Relaxed surfaces of ZrN (Fm-3m)

Miller indices refer to the conventional cell with roughly a = 4.5 Å. A slab's termination, or an adsorbate's site, needn't be the most stable one. Unless it was free, the lattice is the bulk crystal's, which may come from another functional.

A (100) slab (7 N and 7 Zr atoms), relaxed in PBEsol:
14
Lattice="3.2189 0 0 0 3.2189 0 0 0 28.6567" pbc="T T F"
N 1.609 1.609 7.447
Zr 0 0 7.615
N 0 0 9.762
Zr 1.609 1.609 9.793
Zr 0 0 12.042
N 1.609 1.609 12.068
N 0 0 14.328
Zr 1.609 1.609 14.328
Zr 0 0 16.615
N 1.609 1.609 16.589
N 0 0 18.895
Zr 1.609 1.609 18.864
Zr 0 0 21.042
N 1.609 1.609 21.21

A (310) slab (30 N and 30 Zr atoms), relaxed in PBEsol:
60
Lattice="4.5522 0 0 0 14.3954 0 0 0 25.7966" pbc="T T F"
N 2.276 0.19 7.529
Zr 0 0.198 7.661
N 0 2.189 8.229
N 0 9.484 8.197
Zr 2.276 9.502 8.33
Zr 2.276 2.187 8.415
N 2.276 4.351 8.902
N 2.276 11.477 8.903
Zr 0 11.472 9.037
Zr 0 4.269 9.097
Zr 2.276 13.605 9.566
N 0 13.711 9.616
N 0 6.407 9.666
Zr 2.276 6.362 9.73
Zr 0 8.539 10.229
N 2.276 8.622 10.307
Zr 0 1.435 10.442
N 2.276 1.4 10.412
N 0 10.787 11.076
Zr 2.276 10.795 11.102
N 0 3.596 11.154
Zr 2.276 3.59 11.156
N 2.276 5.777 11.781
Zr 0 12.989 11.778
N 2.276 12.956 11.835
Zr 0 5.752 11.881
N 0 7.936 12.456
Zr 2.276 7.951 12.466
N 0 0.709 12.563
Zr 2.276 0.723 12.567
Zr 0 10.073 13.23
N 2.276 10.087 13.233
Zr 0 2.845 13.331
N 2.276 2.861 13.34
Zr 2.276 5.045 13.916
N 0 5.019 14.015
N 0 12.236 13.961
Zr 2.276 12.203 14.019
Zr 0 7.207 14.641
N 2.276 7.2 14.643
Zr 0 0.001 14.695
N 2.276 0.01 14.72
N 0 9.397 15.384
Zr 2.276 9.362 15.354
N 0 2.174 15.489
Zr 2.276 2.258 15.568
Zr 0 4.434 16.066
N 2.276 4.39 16.131
N 2.276 11.481 16.181
Zr 0 11.587 16.231
Zr 2.276 6.528 16.699
Zr 2.276 13.72 16.76
N 0 6.445 16.895
N 0 13.715 16.894
Zr 0 8.609 17.382
Zr 0 1.295 17.467
N 2.276 1.313 17.6
N 2.276 8.607 17.568
Zr 2.276 10.599 18.136
N 0 10.606 18.268

A (310) slab (15 N and 15 Zr atoms), relaxed in PBEsol:
30
Lattice="4.5522 0 0 0 7.1977 0 0 0 25.0768" pbc="T T F"
N 2.276 0.166 7.507
Zr 0 0.185 7.636
N 0 2.179 8.185
Zr 2.276 2.166 8.381
N 2.276 4.298 8.935
Zr 0 4.228 9.04
Zr 2.276 6.387 9.537
N 0 6.465 9.607
Zr 0 1.429 10.39
N 2.276 1.423 10.391
N 0 3.602 11.124
Zr 2.276 3.609 11.155
Zr 0 5.79 11.777
N 2.276 5.774 11.766
N 0 0.72 12.538
Zr 2.276 0.72 12.538
Zr 0 2.847 13.3
N 2.276 2.863 13.311
Zr 2.276 5.028 13.922
N 0 5.036 13.953
Zr 0 0.011 14.687
N 2.276 0.017 14.686
N 0 2.172 15.469
Zr 2.276 2.25 15.54
Zr 0 4.41 16.036
N 2.276 4.339 16.142
Zr 2.276 6.471 16.696
N 0 6.458 16.892
Zr 0 1.254 17.441
N 2.276 1.274 17.569

A (511) slab (30 N and 30 Zr atoms), relaxed in PBEsol:
60
Lattice="6.4378 0 0 -1.6095 8.363 0 0 0 28.1411" pbc="T T F"
N 3.216 0.944 7.643
Zr 1.675 2.239 8.072
Zr 4.763 2.239 8.073
N -0.001 3.776 8.344
N 3.218 3.755 8.388
Zr 1.59 5.24 8.964
Zr 4.846 5.24 8.96
N -0.008 6.782 9.23
N 3.225 6.779 9.249
Zr 1.61 8.295 9.519
Zr 4.828 8.257 9.723
N 1.62 1.536 10.074
N 4.818 1.53 10.074
Zr -0.004 3.082 10.605
Zr 3.223 3.082 10.621
N 1.61 4.648 11.007
N 4.828 4.66 11.005
Zr 0.008 6.204 11.494
Zr 3.211 6.205 11.487
N 1.609 7.753 11.831
N 4.829 7.749 11.872
Zr 1.613 0.929 12.276
Zr 4.823 0.928 12.272
N 0.004 2.461 12.794
N 3.216 2.465 12.808
Zr 1.605 4.041 13.171
Zr 4.833 4.032 13.178
N 0.001 5.562 13.682
N 3.217 5.563 13.677
Zr 1.609 7.124 14.071
Zr 4.828 7.124 14.071
N 1.612 0.322 14.464
N 4.827 0.323 14.459
Zr 3.223 1.844 14.971
Zr -0.005 1.853 14.963
N 1.612 3.421 15.333
N 4.825 3.424 15.348
Zr 0.005 4.957 15.869
Zr 3.215 4.956 15.865
N 1.609 6.495 16.311
N 4.828 6.499 16.269
Zr 3.211 8.044 16.647
Zr 0.008 8.043 16.654
N 0 1.225 17.137
N 3.219 1.237 17.135
Zr 1.605 2.803 17.521
Zr 4.833 2.803 17.536
N 3.208 4.349 18.067
N 0.011 4.355 18.067
Zr 4.828 5.991 18.418
Zr 1.609 5.953 18.622
N -0.006 7.469 18.892
N 3.227 7.466 18.911
Zr -0.017 0.645 19.181
Zr 3.238 0.645 19.177
N 1.61 2.13 19.753
N 4.83 2.109 19.797
Zr 0.065 3.646 20.068
Zr 3.153 3.646 20.069
N 1.612 4.941 20.498

A (110) slab (20 N and 20 Zr atoms), relaxed in PBEsol:
40
Lattice="4.5522 0 0 0 6.4378 0 0 0 31.0946" pbc="T T F"
N 2.276 0 7.589
Zr 0 0 7.735
N 0 1.566 9.08
N 0 4.871 9.08
Zr 2.276 1.538 9.166
Zr 2.276 4.899 9.166
Zr 0 3.219 10.594
N 2.276 0 10.717
N 2.276 3.219 10.728
Zr 0 0 10.806
N 0 1.644 12.329
Zr 2.276 1.619 12.329
N 0 4.794 12.329
Zr 2.276 4.819 12.329
N 2.276 0 13.935
Zr 0 3.219 13.937
N 2.276 3.219 13.928
Zr 0 0 13.961
N 0 1.618 15.547
Zr 2.276 1.608 15.547
N 0 4.819 15.547
Zr 2.276 4.829 15.547
Zr 0 0 17.133
N 2.276 0 17.16
Zr 0 3.219 17.157
N 2.276 3.219 17.166
N 0 1.644 18.766
Zr 2.276 1.619 18.765
N 0 4.794 18.766
Zr 2.276 4.819 18.765
Zr 0 0 20.289
N 2.276 0 20.378
N 2.276 3.219 20.367
Zr 0 3.219 20.501
Zr 2.276 1.538 21.928
Zr 2.276 4.899 21.928
N 0 1.566 22.014
N 0 4.871 22.014
Zr 0 0 23.36
N 2.276 0 23.506

A (511) slab (30 N and 30 Zr atoms), relaxed in PBEsol:
60
Lattice="6.4378 0 0 -1.6095 8.363 0 0 0 28.1411" pbc="T T F"
Zr 0.002 0.339 7.636
N 1.492 1.66 7.992
N 4.947 1.663 7.991
Zr 3.224 3.031 8.501
Zr 0.001 3.207 8.578
N 4.802 4.63 8.808
N 1.634 4.662 8.768
Zr 3.2 6.115 9.31
Zr 0.026 6.161 9.331
N 4.825 7.762 9.57
N 1.616 7.697 9.716
Zr 1.653 0.867 10.116
Zr 4.786 0.869 10.115
N 3.222 2.467 10.545
N -0.003 2.476 10.565
Zr 1.614 4.026 11.045
Zr 4.826 4.028 11.06
N -0.005 5.595 11.419
N 3.228 5.597 11.407
Zr 4.83 7.164 11.81
Zr 1.611 7.111 11.931
N 1.612 0.301 12.346
N 4.827 0.299 12.344
Zr 0.003 1.872 12.74
Zr 3.215 1.857 12.712
N 1.611 3.392 13.248
N 4.827 3.39 13.237
Zr -0.005 4.964 13.615
Zr 3.224 4.96 13.606
N 1.609 6.505 14.071
N 4.828 6.505 14.071
Zr -0.005 8.049 14.535
Zr 3.224 8.045 14.526
N 0.001 1.256 14.904
N 3.218 1.254 14.893
Zr 1.613 2.789 15.429
Zr 4.825 2.774 15.401
N 0.001 4.347 15.797
N 3.216 4.345 15.796
Zr 1.608 5.898 16.21
Zr 4.827 5.845 16.331
N -0.009 7.412 16.734
N 3.224 7.415 16.723
Zr 0.002 0.618 17.081
Zr 3.214 0.62 17.096
N 1.606 2.179 17.596
N 4.831 2.17 17.576
Zr 0.042 3.777 18.027
Zr 3.175 3.779 18.025
N 1.603 5.312 18.425
N 4.832 5.247 18.572
Zr 3.192 6.848 18.81
Zr 0.019 6.894 18.831
N 0.026 0.016 19.334
N 1.585 8.347 19.373
Zr 4.828 1.439 19.563
Zr 1.605 1.615 19.64
N 3.336 2.986 20.149
N -0.119 2.983 20.15
Zr 4.826 4.307 20.505
